Relaxed crystal structures

ZnAlAsSe (Pmm2), relaxed in r2SCAN+rVV10:
{"group": "Pmm2", "cell": {"a": 3.993, "b": 4.021, "c": 5.626}, "sites": [["Zn", "1a", 0, 0, 0], ["Al", "1d", 0.5, 0.5, 0.4683], ["As", "1b", 0, 0.5, 0.2298], ["Se", "1c", 0.5, 0, 0.7258]]}

Ag2GaAlSe4 (I-4), relaxed in r2SCAN+rVV10:
{"group": "I-4", "cell": {"a": 5.993, "c": 10.866}, "sites": [["Ag", "2a", 0, 0, 0], ["Ag", "2c", 0, 0.5, 0.25], ["Ga", "2b", 0, 0, 0.5], ["Al", "2d", 0, 0.5, 0.75], ["Se", "8g", 0.2159, 0.2512, 0.6261]]}

AgZn2AlSe4 (I-42m), relaxed in r2SCAN+rVV10:
{"group": "I-42m", "cell": {"a": 5.788, "c": 11.155}, "sites": [["Ag", "2a", 0, 0, 0], ["Zn", "4d", 0, 0.5, 0.25], ["Al", "2b", 0, 0, 0.5], ["Se", "8i", 0.2332, 0.2332, 0.3715]]}

NaAlSe2 (I-42d), relaxed in r2SCAN+rVV10:
{"group": "I-42d", "cell": {"a": 6.611, "c": 9.343}, "sites": [["Na", "4a", 0, 0, 0], ["Al", "4b", 0, 0, 0.5], ["Se", "8d", 0.3095, 0.25, 0.125]]}

AgZn2AlSe4 (I-4), relaxed in r2SCAN+rVV10:
{"group": "I-4", "cell": {"a": 5.706, "c": 11.472}, "sites": [["Ag", "2a", 0, 0, 0], ["Zn", "2b", 0, 0, 0.5], ["Zn", "2c", 0, 0.5, 0.25], ["Al", "2d", 0, 0.5, 0.75], ["Se", "8g", 0.2676, 0.2575, 0.1316]]}
